Relaxed point defects in KNbCu2S4 (Ama2)

Each is one defect in a periodic cell, named by the atoms that it adds and removes. Nearby atoms may have rearranged, and its site needn't be the most stable one. Unless it was free, the lattice is the bulk crystal's, which may come from another functional.

Zr in place of one Nb atom (Cu16K8Nb7S32Zr, charge +1), relaxed in r2SCAN:
64
Lattice="-7.4442 -9.2087 2.7516 7.4442 -9.2087 2.7516 0 9.2087 8.2547" pbc="T T T"
Cu 0.009 0.054 0.086
S -0.02 -1.821 1.411
Zr -5.354 -7.224 2.457
Nb 1.876 -7.155 2.749
Cu -1.919 -1.851 2.742
Cu 3.742 -9.178 2.84
Cu -3.608 -9.399 2.879
Cu 0.072 -9.269 2.921
S -3.627 -11.346 4.047
S -3.566 -7.351 3.973
S -1.89 -3.788 4.035
S 3.698 -11.129 4.077
S 0.042 -7.304 4.135
S 3.753 -7.238 4.092
K 1.896 -3.244 4.12
S 1.875 0.155 4.102
S 0.089 -11.228 4.168
S -1.903 -0.044 4.205
S 0.377 -14.663 5.446
Cu -5.422 -7.256 5.376
Nb 1.876 2.094 5.407
Cu -1.837 -11.224 5.496
Cu 1.916 -7.224 5.514
Nb -1.841 -2.008 5.481
Cu 0.005 0.06 5.523
Cu -3.724 0.031 5.691
S 0.14 -16.37 6.739
K -1.902 -5.924 6.735
S -5.463 -5.35 6.704
S 0.066 -1.877 6.774
S 0.01 2.001 6.775
S -2.145 -13.047 6.908
S -1.829 -9.34 6.902
K 5.52 -5.819 6.91
S 1.87 -5.326 6.862
S -3.657 -1.926 6.911
S 3.714 -1.801 6.907
K 1.972 -12.316 7.045
S 1.92 -9.042 6.959
Cu -1.733 -1.938 8.232
Cu 1.844 1.947 8.205
Nb -1.913 -11.238 8.259
Cu 0.052 -9.262 8.31
Cu -3.708 -9.15 8.285
Nb 1.85 -7.122 8.285
Cu 5.617 -1.873 8.256
K 1.861 -3.113 9.352
S -1.617 -3.895 9.483
K -5.643 -3.425 9.534
S 0 -11.203 9.578
S -3.735 -7.232 9.551
S 5.633 -3.798 9.583
K -1.443 3.337 9.572
S 1.814 3.849 9.564
S -0.005 -7.392 9.655
S -1.758 -0.184 9.734
S 5.606 -0.06 9.7
S 1.886 0.133 9.686
S 3.665 -7.286 9.762
S -5.535 -0.236 9.788
Cu 1.824 -8.171 10.756
Nb -1.721 -2.163 10.982
Nb 5.593 -2.002 11.009
K -2.333 -5.848 12.125
